Relaxed surfaces of Mg2Rh3In (Cmmm)

Miller indices refer to the conventional cell with roughly a = 4.5 Å, b = 13.3 Å, c = 3.2 Å. A slab's termination, or an adsorbate's site, needn't be the most stable one. Unless it was free, the lattice is the bulk crystal's, which may come from another functional.

A (100) slab (4 In, 8 Mg and 12 Rh atoms), relaxed in RPBE:
24
Lattice="3.2071 0 0 0 13.4962 0 0 0 21.0895" pbc="T T F"
Mg 0 2.278 7.085
In 0 6.748 7.067
Mg 0 11.218 7.085
Rh 1.604 0 7.212
Rh 1.604 4.532 7.358
Rh 1.604 8.964 7.358
Rh 1.604 2.282 9.334
Rh 1.604 11.214 9.334
In 0 0 9.397
Rh 1.604 6.748 9.445
Mg 0 4.498 9.516
Mg 0 8.998 9.516
Rh 1.604 0 11.645
Mg 0 2.25 11.574
Mg 0 11.246 11.574
In 0 6.748 11.692
Rh 1.604 4.466 11.756
Rh 1.604 9.03 11.756
Rh 1.604 2.216 13.731
Rh 1.604 11.281 13.731
Rh 1.604 6.748 13.878
In 0 0 14.023
Mg 0 4.47 14.005
Mg 0 9.027 14.005

A (100) slab with CO added as an adsorbate (1 C, 8 In, 16 Mg, 1 O and 24 Rh atoms), relaxed in RPBE with the first 24 atoms held:
50
Lattice="6.4143 0 0 0 13.4962 0 0 0 21.0895" pbc="T T F"
Mg 0 2.278 5.835
Mg 3.207 2.278 5.835
In 0 6.748 5.817
In 3.207 6.748 5.817
Mg 0 11.218 5.835
Mg 3.207 11.218 5.835
Rh 1.604 0 5.962
Rh 4.811 0 5.962
Rh 1.604 4.532 6.108
Rh 4.811 4.532 6.108
Rh 1.604 8.964 6.108
Rh 4.811 8.964 6.108
In 0 0 8.147
In 3.207 0 8.147
Rh 1.604 2.282 8.084
Rh 4.811 2.282 8.084
Rh 1.604 11.214 8.084
Rh 4.811 11.214 8.084
Rh 1.604 6.748 8.195
Rh 4.811 6.748 8.195
Mg 0 4.498 8.266
Mg 3.207 4.498 8.266
Mg 0 8.998 8.266
Mg 3.207 8.998 8.266
Mg 0 2.254 10.326
Mg 3.207 2.254 10.326
Mg 0 11.242 10.326
Mg 3.207 11.242 10.326
Rh 1.604 0 10.385
Rh 4.811 0 10.39
Rh 1.604 4.485 10.506
Rh 4.811 4.47 10.507
In 3.209 6.748 10.45
In 6.412 6.748 10.45
Rh 1.604 9.01 10.507
Rh 4.811 9.026 10.508
Rh 1.604 2.203 12.478
Rh 4.811 2.219 12.485
Rh 1.604 11.294 12.478
Rh 4.811 11.278 12.485
Rh 4.811 6.749 12.64
Mg 0.007 4.468 12.749
Mg 3.201 4.468 12.749
Mg 0.006 9.029 12.749
Mg 3.201 9.029 12.749
In 3.213 0 12.762
In 6.409 0 12.762
Rh 1.604 6.749 12.805
C 1.604 6.746 14.654
O 1.604 6.744 15.824

A (100) slab with CO added as an adsorbate (1 C, 8 In, 16 Mg, 1 O and 24 Rh atoms), relaxed in RPBE with the first 24 atoms held:
50
Lattice="6.4143 0 0 0 13.4962 0 0 0 21.0895" pbc="T T F"
Mg 0 2.278 5.835
Mg 3.207 2.278 5.835
In 0 6.748 5.817
In 3.207 6.748 5.817
Mg 0 11.218 5.835
Mg 3.207 11.218 5.835
Rh 1.604 0 5.962
Rh 4.811 0 5.962
Rh 1.604 4.532 6.108
Rh 4.811 4.532 6.108
Rh 1.604 8.964 6.108
Rh 4.811 8.964 6.108
In 0 0 8.147
In 3.207 0 8.147
Rh 1.604 2.282 8.084
Rh 4.811 2.282 8.084
Rh 1.604 11.214 8.084
Rh 4.811 11.214 8.084
Rh 1.604 6.748 8.195
Rh 4.811 6.748 8.195
Mg 0 4.498 8.266
Mg 3.207 4.498 8.266
Mg 0 8.998 8.266
Mg 3.207 8.998 8.266
Mg 0 2.251 10.327
Mg 3.207 2.252 10.314
Mg 0 11.246 10.327
Mg 3.207 11.244 10.314
Rh 1.602 0 10.388
Rh 4.812 0 10.388
In 0 6.748 10.42
Rh 1.61 4.477 10.515
Rh 4.804 4.477 10.515
In 3.207 6.748 10.465
Rh 1.61 9.019 10.515
Rh 4.804 9.019 10.515
Rh 1.628 2.199 12.475
Rh 4.786 2.199 12.475
Rh 1.628 11.297 12.475
Rh 4.786 11.297 12.475
Mg 0 4.368 12.735
Rh 1.449 6.748 12.745
Rh 4.965 6.748 12.745
Mg 0 9.128 12.735
In 0 0 12.767
In 3.207 0 12.773
Mg 3.207 4.482 12.757
Mg 3.207 9.015 12.757
C 0 6.748 14.143
O 0 6.748 15.34
